Relaxed structures from a DFT study of these cases:
- an O vacancy with added N near the interface of amorphous Al2O3 on amorphous InGaZn4O7
- an O vacancy near the interface of amorphous Al2O3 on amorphous InGaZn4O7

They can include metastable forms and reference structures, such as a clean host or a free molecule. Learned potentials proposed many of the starting structures, and made any amorphous part.

A periodic cell (Al52Ga11In11NO154Zn44, charge +1), relaxed in r2SCAN:
273
Lattice="11 0 0 0 11 0 0 0 25.5228" pbc="T T T"
O 2.183 0.326 0.03
Zn 3.584 4.404 0.037
Al 3.623 1.362 0.054
Zn 0.56 1.34 0.19
O 5.53 3.893 0.157
O 8.571 7.761 0.165
Al 10.685 4.59 0.355
Zn 2.265 6.957 0.354
Zn 10.527 7.911 0.428
Zn 5.098 8.635 0.376
Ga 6.653 0.503 0.504
In 7.567 5.821 0.65
O 7.01 9.733 0.58
O 3.216 8.838 0.786
Zn 8.635 2.296 1.415
O 3.005 5.604 1.439
O 6.022 7.202 1.429
O 3.977 1.872 1.714
O 10.443 1.554 1.836
O 6.887 1.361 2.116
O 7.785 3.978 2.051
O 10.868 4.473 2.149
O 0.89 7.601 2.099
In 7.767 8.452 2.114
In 5.729 3.194 2.258
Zn 4.479 6.513 2.381
Zn 1.377 5.7 2.587
O 8.704 6.597 2.559
Zn 2.391 8.876 2.623
Zn 10.739 10.893 2.783
O 9.572 9.357 2.957
Ga 3.083 0.947 3.052
O 1.704 10.665 3.063
Zn 0.357 2.768 3.168
O 4.889 4.863 3.309
Zn 10.511 7.673 3.526
In 8.979 4.808 3.621
O 3.821 7.899 3.634
O 6.985 9.585 3.654
Zn 6.332 0.617 3.845
O 2.179 2.403 3.834
O 4.418 10.974 3.851
O 5.513 2.503 4.382
Zn 5.305 8.94 4.428
O 1.98 5.45 4.456
Ga 8.694 10.009 4.598
O 10.232 3.352 4.716
In 3.461 3.827 4.655
O 10.344 0.154 4.8
Zn 5.782 5.722 4.809
O 0.976 8.386 4.867
O 9.992 6.304 5.021
Zn 2.646 7.285 5.093
Zn 1.122 10.338 5.118
O 7.721 0.447 5.326
O 7.602 4.99 5.261
O 6.398 7.363 5.527
Zn 4.312 0.466 5.732
In 0.411 4.805 5.754
O 8.961 8.64 5.813
Zn 9.474 1.564 5.908
Ga 8.177 6.846 5.878
O 4.667 4.662 6.085
In 6.48 3.219 6.158
O 5.132 9.728 6.217
O 2.469 0.159 6.28
In 10.808 7.96 6.593
O 1.855 3.535 6.679
O 3.29 7.706 6.867
Zn 6.724 10.773 6.866
Zn 1.522 1.618 7.008
O 5.42 1.411 7.063
O 8.229 2.447 7.134
Zn 5.37 8.087 7.178
O 0.602 6.151 7.418
Zn 2.822 9.541 7.523
O 10.73 1.431 7.629
O 8.754 6.832 7.704
O 0.817 9.389 7.651
Zn 4.685 5.089 7.975
O 6.267 4.027 8.176
Zn 2.35 6.764 8.243
O 6.918 9.623 8.398
Ga 2.002 3.781 8.541
O 5.628 6.739 8.5
Zn 4.232 1.15 8.574
Zn 9.719 2.817 8.559
Zn 0.105 10.825 8.707
Zn 7.012 2.339 8.752
Zn 7.348 5.601 8.755
O 2.583 2.065 8.938
Zn 10.257 5.684 8.903
O 3.125 5.098 9.13
In 8.498 8.466 9.127
O 3.965 10.178 9.081
O 8.802 4.431 9.324
O 0.4 3.989 9.386
O 9.537 10.161 9.757
O 5.681 1.456 9.923
O 2.352 7.684 9.895
Zn 5.796 10.34 9.867
O 8.511 2.017 10.096
O 10.375 7.181 10.157
Zn 5.664 7.299 10.311
O 1.255 10.921 10.329
O 7.582 7.057 10.375
Ga 8.486 0.335 10.843
In 2.889 9.463 10.846
In 2.233 1.641 11.048
Ga 0.985 7.258 11.03
Ga 8.395 3.704 11.085
Zn 3.422 5.232 11.221
O 6.572 4.013 11.338
Zn 0.38 4.34 11.344
O 7.053 10.299 11.314
Ga 5.418 2.549 11.374
Zn 10.801 10.065 11.449
O 3.708 3.246 11.54
Zn 8.985 6.944 11.732
O 4.639 7.97 11.723
O 3.619 0.174 11.816
O 9.593 4.966 11.804
O 1.572 5.767 12.033
O 0.711 2.61 12.122
N 4.757 6.422 12.061
O 1.114 8.78 12.056
O 9.671 0.405 12.236
O 9.295 8.643 12.648
Zn 6.451 5.496 12.668
O 8.444 2.713 12.85
Zn 7.604 9.504 13.004
O 5.66 1.659 13.094
Ga 10.15 1.987 13.113
Al 4.189 0.514 13.435
O 7.995 6.251 13.619
Zn 10.904 8.599 13.698
Zn 9.614 5.237 13.767
O 2.819 7.511 13.95
Zn 4.27 3.317 13.965
Al 1.807 6.058 13.989
Zn 4.661 6.949 14.045
Ga 7.091 2.517 14.074
Zn 1.538 2.683 14.131
O 3.189 1.696 14.158
O 2.676 4.468 14.186
O 0.076 6.681 14.199
O 6.138 4.159 14.264
O 6.226 8.182 14.293
O 0.177 1.242 14.389
O 10.528 3.72 14.365
O 4.172 10.003 14.4
O 7.125 10.546 14.58
O 1.152 9.633 14.82
Al 2.774 8.955 14.927
Al 7.611 7.289 15.022
Al 5.721 9.703 15.307
Al 0.299 0.008 15.545
O 7.748 1.878 15.685
Al 8.051 0.167 15.922
O 4.357 5.822 15.852
O 1.675 5.964 15.938
O 9.107 7.793 15.863
O 9.647 10.417 15.929
Al 5.892 4.755 16.037
Al 0.043 6.736 16.037
O 4.566 3.31 16.115
Al 10.717 3.769 16.099
Al 2.868 4.486 16.077
O 1.469 3.24 16.217
O 6.884 6.333 16.294
O 5.309 0.171 16.569
O 10.015 5.388 16.56
O 3.159 8.403 16.571
O 6.432 8.938 16.762
O 0.868 0.517 17.049
O 7.365 4.096 16.951
Al 9.725 8.994 16.986
Al 4.809 1.821 17.073
O 0.315 8.202 17.082
O 9.829 2.809 17.217
Al 3.526 6.563 17.383
Al 1.581 1.987 17.499
Al 7.933 2.465 17.513
Al 8.453 5.375 17.511
O 7.726 0.126 17.705
O 3.089 4.795 17.839
Al 1.899 8.665 17.844
O 3.259 1.553 17.903
Al 6.44 7.507 17.859
Al 6.081 10.305 18.015
O 6.122 2.343 18.187
O 5.038 6.554 18.394
O 7.778 6.622 18.605
O 2.441 7.218 18.626
O 9.431 9.456 18.671
O 2.226 10.062 18.827
O 1.084 2.984 18.865
O 8.757 1.94 19.129
Al 10.175 3.095 19.082
O 9.155 4.589 19.057
O 5.952 8.853 19.101
Al 3.323 0.381 19.243
O 5.078 0.169 19.348
Al 8.934 0.18 19.253
Al 2.504 4.217 19.396
Al 5.724 3.115 19.707
O 6.452 4.705 20.041
O 3.915 3.145 20.054
O 1.158 5.302 20.052
Al 5.201 5.952 20.068
O 0.726 8.434 20.108
Al 9.995 8.517 20.053
O 10.666 0.272 20.248
Al 8.206 5.626 20.152
Al 2.037 6.974 20.334
Al 1.18 10.164 20.411
O 9.37 6.991 20.471
O 3.576 5.618 20.622
Al 5.019 8.673 20.594
O 7.732 10.826 20.552
O 2.429 0.461 20.779
Al 6.089 0.383 20.9
O 10.555 3.045 20.918
O 3.288 8.369 20.986
O 5.861 2.107 21.147
O 5.845 7.182 21.185
Al 0.605 4.363 21.411
O 9.515 9.2 21.635
Al 10.741 1.448 21.661
O 5.277 10.011 21.679
Al 4.189 2.677 21.828
O 8.379 5.553 22.024
O 2.223 3.752 22.053
O 1.828 6.649 22.138
Al 9.033 7.305 22.189
Al 8.399 10.498 22.218
O 0.948 10.079 22.347
O 9.23 1.143 22.51
Al 3.296 5.361 22.507
Al 2.342 0.338 22.576
O 3.94 1.179 22.769
O 4.712 4.112 22.804
Al 2.961 8.094 22.758
O 1.054 1.629 22.944
O 6.828 0.35 22.981
O 10.81 4.808 22.955
O 7.633 7.946 23.002
Al 5.972 7.235 23.082
O 4.205 6.858 23.162
Al 8.972 4.583 23.334
O 10.436 7.505 23.281
O 7.561 3.392 23.393
Al 10.615 9.326 23.372
Al 5.057 10.588 23.398
Al 7.902 1.674 23.547
O 3.245 9.87 23.503
Al 0.818 6.364 23.659
Al 1.643 3.279 23.784
O 8.96 9.963 23.887
Al 6.044 4.228 23.983
O 2.285 5.107 24.09
O 5.757 8.886 24.094
O 6.528 5.894 24.206
O 1.931 7.88 24.233
Al 7.704 8.897 24.551
O 3.014 2.748 24.777
Al 2.122 9.582 25.028
O 5.051 0.43 25.087
O 0.393 3.17 25.116
O 9.084 4.747 25.118
O 0.296 9.56 25.089
O 8.027 1.478 25.272
O 0.349 6.154 25.433

A periodic cell (Al52Ga11In11NO154Zn44, charge +1, net moment 2 μB), relaxed in r2SCAN:
273
Lattice="11 0 0 0 11 0 0 0 25.5228" pbc="T T T"
O 2.189 0.316 0.02
Zn 3.578 4.387 0.05
Al 3.63 1.35 0.051
Zn 0.563 1.329 0.195
O 5.527 3.89 0.174
O 8.57 7.756 0.182
Zn 2.284 6.938 0.338
Al 10.691 4.581 0.353
Zn 10.53 7.902 0.435
Zn 5.098 8.637 0.382
Ga 6.654 0.503 0.516
O 7.012 9.732 0.59
In 7.569 5.822 0.661
O 3.214 8.827 0.789
Zn 8.625 2.315 1.416
O 3 5.596 1.449
O 6.019 7.202 1.44
O 3.967 1.875 1.71
O 10.43 1.561 1.833
O 6.883 1.367 2.127
O 7.766 3.99 2.066
O 10.856 4.476 2.147
O 0.865 7.607 2.103
In 7.751 8.457 2.13
In 5.713 3.197 2.274
Zn 4.469 6.518 2.385
Zn 1.356 5.711 2.576
O 8.703 6.61 2.583
Zn 2.365 8.882 2.612
Zn 10.699 10.9 2.783
Ga 3.057 0.953 3.043
O 9.541 9.363 2.984
O 1.674 10.674 3.043
Zn 0.332 2.782 3.168
O 4.879 4.877 3.333
Zn 10.482 7.672 3.527
In 8.944 4.822 3.642
O 3.8 7.907 3.63
O 6.958 9.582 3.678
O 2.16 2.421 3.812
O 4.403 10.982 3.833
Zn 6.324 0.618 3.852
O 5.492 2.501 4.391
Zn 5.255 8.971 4.438
O 1.95 5.472 4.452
Ga 8.661 10.013 4.629
O 10.198 3.374 4.713
In 3.422 3.849 4.652
O 10.298 0.171 4.8
Zn 5.74 5.765 4.84
O 0.947 8.395 4.859
O 9.95 6.329 5.058
Zn 2.621 7.302 5.086
Zn 1.084 10.353 5.096
O 7.562 5.022 5.279
O 7.678 0.437 5.378
O 6.356 7.391 5.602
Zn 4.3 0.551 5.7
In 0.374 4.836 5.75
Zn 9.434 1.577 5.92
Ga 8.139 6.864 5.929
O 8.922 8.66 5.864
O 4.642 4.659 6.09
O 2.444 0.223 6.188
In 6.455 3.247 6.167
O 5.047 9.767 6.215
O 1.817 3.563 6.646
In 10.785 7.988 6.597
O 3.29 7.72 6.852
Zn 6.642 10.79 6.914
Zn 1.498 1.634 6.996
O 5.405 1.458 7.057
O 8.203 2.49 7.144
Zn 5.366 8.162 7.247
O 0.57 6.179 7.429
Zn 2.843 9.603 7.408
O 10.696 1.47 7.604
O 0.829 9.431 7.596
O 8.694 6.856 7.762
Zn 4.658 5.109 7.963
O 6.239 4.053 8.207
Zn 2.325 6.809 8.229
O 6.722 9.564 8.424
Ga 1.957 3.808 8.502
O 5.562 6.754 8.543
Zn 4.233 1.198 8.584
Zn 9.703 2.87 8.553
Zn 0.047 10.834 8.643
Zn 6.988 2.353 8.767
Zn 7.297 5.621 8.835
O 2.543 2.09 8.879
Zn 10.229 5.728 8.924
O 3.878 10.289 8.962
O 3.091 5.108 9.098
In 8.355 8.489 9.16
O 0.377 4.006 9.391
O 8.779 4.474 9.357
O 9.485 10.153 9.683
O 5.691 1.421 9.936
O 2.393 7.683 9.894
O 8.53 2.057 10.078
Zn 5.675 10.239 10.056
O 10.401 7.162 10.229
O 1.143 10.966 10.281
O 7.49 7.067 10.434
Zn 5.49 7.272 10.369
In 2.801 9.595 10.69
Ga 8.52 0.381 10.804
In 2.143 1.686 10.981
Ga 1.045 7.253 11.043
Ga 8.402 3.703 11.112
Zn 3.411 5.109 11.147
O 4.761 8.795 11.27
O 7.139 10.34 11.326
Ga 5.394 2.511 11.382
O 6.571 3.969 11.376
Zn 0.384 4.385 11.354
Zn 10.747 9.988 11.418
O 3.678 3.191 11.457
Zn 8.958 6.944 11.74
O 3.508 0.285 11.791
O 9.597 4.957 11.839
N 4.925 6.103 11.907
O 1.679 5.755 12.023
O 1.169 8.803 12.028
O 0.698 2.652 12.133
O 9.705 0.41 12.2
O 9.393 8.652 12.629
Zn 6.472 5.331 12.849
O 8.442 2.667 12.867
Zn 4.797 7.894 13.032
Zn 7.767 9.621 13.022
O 5.628 1.648 13.112
Ga 10.167 1.979 13.118
Al 4.131 0.523 13.398
O 8.02 6.241 13.624
Zn 0.002 8.581 13.685
Zn 9.683 5.272 13.793
O 3.052 7.509 13.839
Al 2.003 6.057 14.005
Ga 7.115 2.423 14.113
Zn 1.562 2.687 14.134
Zn 4.314 3.241 14.093
O 6.38 8.341 14.113
O 2.734 4.418 14.203
O 0.22 6.671 14.195
O 3.18 1.646 14.255
O 6.192 4.075 14.35
O 4.254 9.963 14.309
O 0.213 1.217 14.371
O 10.53 3.707 14.386
O 7.217 10.67 14.593
O 1.257 9.604 14.809
Al 2.874 8.899 14.927
Al 7.603 7.324 14.99
Al 5.809 9.783 15.271
Al 0.387 10.985 15.529
O 7.814 1.904 15.755
O 9.101 7.809 15.833
O 1.807 6.003 15.943
O 9.727 10.411 15.937
Al 8.153 0.196 15.97
O 4.346 5.691 16
Al 0.17 6.722 16.032
O 4.588 3.238 16.149
Al 10.761 3.764 16.11
Al 2.95 4.447 16.133
Al 5.903 4.783 16.072
O 1.498 3.246 16.242
O 6.817 6.387 16.226
O 5.332 0.156 16.553
O 10.111 5.409 16.575
O 3.207 8.406 16.573
O 6.43 8.915 16.698
O 0.926 0.523 17.032
O 7.404 4.16 16.989
Al 9.755 8.969 16.974
Al 4.841 1.782 17.111
O 0.356 8.195 17.061
O 9.855 2.855 17.247
Al 3.539 6.487 17.418
Al 1.624 1.988 17.521
Al 7.964 2.527 17.534
Al 8.569 5.361 17.552
O 7.755 0.048 17.718
Al 6.441 7.463 17.799
Al 1.946 8.655 17.823
O 3.291 1.532 17.939
O 3.061 4.733 17.918
Al 6.105 10.258 17.987
O 6.169 2.338 18.201
O 5.051 6.54 18.432
O 7.806 6.607 18.563
O 2.446 7.202 18.625
O 9.485 9.436 18.667
O 2.233 10.039 18.835
O 1.1 2.934 18.914
O 8.786 1.915 19.115
Al 10.208 3.073 19.111
O 9.193 4.581 19.1
O 5.979 8.82 19.069
Al 8.955 0.152 19.25
O 5.105 0.141 19.328
Al 3.342 0.345 19.256
Al 2.512 4.18 19.476
Al 5.752 3.099 19.722
O 3.949 3.11 20.099
O 6.471 4.692 20.057
O 1.147 5.291 20.069
Al 5.207 5.93 20.087
O 0.738 8.409 20.142
Al 10.01 8.506 20.065
Al 8.198 5.624 20.159
O 10.685 0.256 20.261
Al 2.035 6.96 20.334
Al 1.194 10.142 20.422
O 9.348 6.995 20.474
O 3.581 5.584 20.638
Al 5.046 8.647 20.573
O 7.762 10.803 20.557
O 2.457 0.424 20.793
Al 6.115 0.35 20.874
O 10.548 3.031 20.948
O 3.314 8.342 20.981
O 5.912 2.074 21.152
O 5.866 7.162 21.191
Al 0.582 4.366 21.43
O 9.531 9.19 21.649
Al 10.754 1.43 21.676
O 5.303 9.987 21.666
Al 4.261 2.636 21.848
O 8.38 5.548 22.033
O 2.199 3.762 22.055
O 1.838 6.64 22.144
Al 9.036 7.298 22.198
Al 8.412 10.484 22.231
O 0.962 10.066 22.362
O 9.242 1.129 22.525
Al 3.295 5.34 22.514
Al 2.36 0.319 22.585
O 3.97 1.151 22.777
O 4.723 4.088 22.818
Al 2.977 8.076 22.753
O 1.075 1.612 22.948
O 6.844 0.325 22.998
O 10.798 4.813 22.973
O 7.64 7.941 23.014
Al 5.981 7.223 23.088
O 4.216 6.837 23.166
Al 8.965 4.58 23.347
O 10.44 7.495 23.289
O 7.561 3.38 23.405
Al 10.624 9.314 23.38
Al 5.077 10.569 23.394
O 3.264 9.852 23.501
Al 7.908 1.661 23.555
Al 0.822 6.358 23.662
Al 1.652 3.264 23.782
O 8.972 9.951 23.902
Al 6.048 4.218 24.003
O 2.292 5.097 24.102
O 5.764 8.873 24.103
O 6.538 5.883 24.217
O 1.941 7.871 24.23
Al 7.71 8.891 24.562
O 3.029 2.735 24.766
Al 2.128 9.57 25.024
O 5.058 0.415 25.094
O 0.403 3.16 25.116
O 9.082 4.736 25.133
O 0.304 9.547 25.097
O 8.027 1.476 25.283
O 0.357 6.147 25.438

A periodic cell (Al52Ga11In11NO154Zn44, charge +3, net moment 2 μB), relaxed in r2SCAN:
273
Lattice="11 0 0 0 11 0 0 0 25.5228" pbc="T T T"
O 2.194 0.289 0.041
Al 3.627 1.33 0.055
Zn 3.594 4.324 0.073
Zn 0.566 1.308 0.181
O 5.53 3.84 0.164
Zn 2.405 6.826 0.169
O 8.584 7.756 0.198
Al 10.689 4.57 0.343
Zn 10.554 7.885 0.449
Zn 5.107 8.633 0.394
Ga 6.658 0.485 0.522
O 7.009 9.715 0.606
In 7.582 5.828 0.668
O 3.21 8.768 0.75
Zn 8.642 2.308 1.39
O 3.011 5.58 1.436
O 6.026 7.202 1.454
O 3.953 1.885 1.715
O 10.444 1.558 1.835
O 6.898 1.347 2.138
O 7.786 3.969 2.062
O 10.859 4.462 2.14
O 0.818 7.614 2.134
In 7.755 8.453 2.153
In 5.744 3.168 2.251
Zn 4.471 6.511 2.369
Zn 1.344 5.733 2.511
Zn 2.344 8.853 2.536
O 8.68 6.592 2.589
Zn 10.661 10.895 2.767
Ga 3.068 0.943 3.036
O 1.677 10.668 3
O 9.534 9.358 3.053
Zn 0.357 2.78 3.168
O 4.906 4.845 3.284
In 8.99 4.799 3.621
Zn 10.479 7.67 3.554
O 3.792 7.915 3.594
O 6.973 9.611 3.697
O 4.423 10.978 3.83
Zn 6.384 0.621 3.883
O 2.171 2.375 3.899
Zn 5.212 9.052 4.344
O 5.508 2.47 4.421
O 1.956 5.455 4.408
In 3.463 3.868 4.612
O 10.271 3.392 4.736
Zn 5.853 5.716 4.736
Ga 8.669 9.998 4.696
O 10.318 0.194 4.819
O 0.974 8.444 4.887
O 9.966 6.355 5.037
Zn 2.604 7.272 5.011
Zn 1.148 10.387 4.969
O 7.623 4.966 5.272
O 6.478 7.37 5.437
O 7.658 0.365 5.505
Zn 4.35 0.59 5.679
In 0.408 4.881 5.757
Zn 9.41 1.543 5.947
Ga 8.234 6.846 5.907
O 4.679 4.703 6.043
O 8.99 8.699 5.992
O 2.461 0.238 6.156
In 6.481 3.259 6.162
O 4.993 9.702 6.231
Zn 1.39 1.71 6.606
In 10.909 8.108 6.649
O 1.85 3.579 6.697
O 3.23 7.665 6.795
Zn 5.251 7.886 6.909
Zn 6.571 10.646 7.017
O 5.418 1.408 7.103
O 8.249 2.524 7.144
Zn 2.97 9.605 7.303
O 0.593 6.24 7.413
O 10.772 1.509 7.598
O 8.72 6.808 7.745
Zn 4.641 5.083 7.944
O 0.977 9.407 7.859
O 6.238 4.061 8.185
Zn 2.338 6.817 8.256
O 5.562 6.76 8.42
Zn 9.733 2.905 8.537
Zn 4.173 1.267 8.552
Ga 1.956 3.715 8.563
Zn 7.031 2.387 8.725
O 6.8 9.571 8.667
Zn 0.197 10.971 8.703
Zn 7.275 5.657 8.816
Zn 10.23 5.741 8.862
O 3.938 10.259 8.961
O 3.071 5.101 9.082
In 8.64 8.511 9.057
O 2.643 2.153 9.212
O 8.773 4.508 9.347
O 0.353 4.05 9.368
O 9.577 10.248 9.703
Zn 5.919 8.048 9.764
O 5.679 1.608 9.93
O 2.518 7.624 9.989
O 8.543 2.091 10.079
O 10.433 7.226 10.143
Zn 5.557 10.628 10.211
O 7.58 7.197 10.333
O 1.157 0.127 10.468
In 2.643 9.643 10.52
Ga 8.471 0.394 10.739
Ga 1.034 7.28 11.037
Ga 8.427 3.774 11.076
Zn 3.337 5.253 11.056
In 2.293 1.738 11.299
O 6.614 4.146 11.341
Zn 0.332 4.402 11.321
Ga 5.469 2.704 11.363
O 7.063 10.418 11.371
Zn 10.734 10.083 11.496
O 3.805 3.436 11.646
O 4.925 7.63 11.573
O 3.93 10.967 11.575
Zn 8.947 7.01 11.7
O 9.577 5.06 11.844
N 4.874 6.447 11.94
O 1.624 5.777 12.034
O 1.158 8.837 12
O 0.579 2.678 12.116
O 9.514 0.386 12.287
O 9.41 8.678 12.609
O 8.394 2.762 12.843
Zn 6.563 5.431 12.796
Zn 7.979 9.878 13.016
O 5.609 1.723 13.102
Ga 10.077 2.005 13.112
Al 4.233 0.439 13.239
O 2.942 1.599 13.462
O 8.006 6.356 13.649
Zn 10.981 8.545 13.688
Zn 9.623 5.3 13.811
Zn 4.189 3.244 13.852
O 2.926 7.467 13.931
Al 1.87 6.028 14.018
Ga 7.078 2.511 14.102
Zn 1.432 2.698 14.139
O 2.641 4.401 14.21
O 6.144 4.16 14.305
O 0.155 6.658 14.253
O 0.102 1.235 14.381
O 10.464 3.732 14.41
O 6.103 8.166 14.361
O 4.169 10.079 14.368
Zn 4.657 6.99 14.622
O 7.14 10.535 14.592
O 1.173 9.644 14.754
Al 2.793 8.988 14.859
Al 7.566 7.361 15.076
Al 5.713 9.721 15.323
Al 0.28 10.98 15.515
O 7.738 1.863 15.693
O 9.092 7.756 15.897
O 9.639 10.379 15.917
Al 8.054 0.151 15.955
O 4.444 3.107 15.964
O 4.339 5.637 15.958
O 1.781 5.939 15.996
Al 10.694 3.715 16.137
Al 2.876 4.34 16.104
Al 5.959 4.72 16.061
Al 0.141 6.692 16.097
O 1.443 3.153 16.22
O 6.751 6.356 16.252
O 3.211 8.435 16.491
O 5.313 0.118 16.584
O 10.102 5.363 16.634
O 6.524 8.937 16.763
O 0.891 0.451 17.011
O 7.426 4.104 16.956
O 0.359 8.209 17.047
Al 9.74 8.961 16.992
Al 4.783 1.754 17.081
O 9.807 2.768 17.26
Al 1.564 1.915 17.54
Al 7.924 2.425 17.545
Al 3.481 6.377 17.474
Al 8.561 5.312 17.598
O 7.731 0.163 17.726
Al 1.969 8.666 17.783
O 3.249 1.5 17.928
O 3.085 4.637 17.886
Al 6.423 7.464 17.852
Al 6.109 10.273 18.04
O 6.085 2.381 18.143
O 5.021 6.493 18.41
O 7.772 6.567 18.575
O 2.414 7.189 18.593
O 9.435 9.442 18.668
O 2.253 10.021 18.832
O 1.063 2.911 18.897
Al 10.171 3.048 19.145
O 9.179 4.562 19.129
O 5.913 8.805 19.08
O 8.727 1.93 19.182
Al 8.949 0.166 19.288
Al 3.349 0.337 19.275
O 5.115 0.164 19.354
Al 2.496 4.132 19.479
Al 5.723 3.078 19.716
O 6.449 4.669 20.05
O 1.137 5.264 20.039
O 3.92 3.07 20.101
Al 5.192 5.909 20.093
O 0.712 8.396 20.121
Al 9.982 8.501 20.064
O 10.673 0.254 20.248
Al 8.175 5.604 20.185
Al 2.001 6.947 20.32
Al 1.185 10.122 20.417
O 9.317 6.989 20.47
O 3.56 5.561 20.614
Al 5.011 8.63 20.596
O 7.738 10.772 20.558
O 2.438 0.412 20.791
Al 6.109 0.346 20.936
O 10.553 3.018 20.963
O 3.276 8.323 20.964
O 5.907 2.079 21.154
O 5.843 7.144 21.192
Al 0.573 4.37 21.431
O 9.518 9.181 21.649
Al 10.751 1.413 21.688
O 5.272 9.967 21.679
Al 4.259 2.624 21.859
O 8.359 5.541 22.041
O 2.182 3.761 22.063
O 1.809 6.608 22.127
Al 9.013 7.294 22.198
Al 8.399 10.466 22.235
O 0.945 10.054 22.35
O 9.23 1.111 22.518
Al 3.281 5.329 22.511
Al 2.352 0.304 22.584
Al 2.943 8.072 22.733
O 3.965 1.134 22.775
O 4.713 4.086 22.814
O 6.822 0.325 22.97
O 1.072 1.595 22.957
O 10.783 4.814 22.971
O 7.621 7.931 23.02
Al 5.962 7.217 23.102
O 4.189 6.841 23.159
Al 8.955 4.569 23.349
O 10.412 7.489 23.29
O 7.556 3.372 23.403
Al 10.61 9.306 23.385
Al 5.057 10.546 23.408
Al 7.898 1.651 23.547
O 3.245 9.839 23.498
Al 0.781 6.35 23.647
Al 1.646 3.247 23.783
O 8.954 9.944 23.904
Al 6.044 4.208 24
O 2.302 5.098 24.114
O 5.755 8.867 24.111
O 6.512 5.878 24.236
O 1.899 7.869 24.194
Al 7.71 8.874 24.575
O 3.02 2.708 24.761
Al 2.115 9.55 25.019
O 5.056 0.397 25.106
O 0.396 3.145 25.111
O 9.079 4.731 25.132
O 0.293 9.547 25.099
O 8.02 1.458 25.275
O 0.371 6.134 25.44
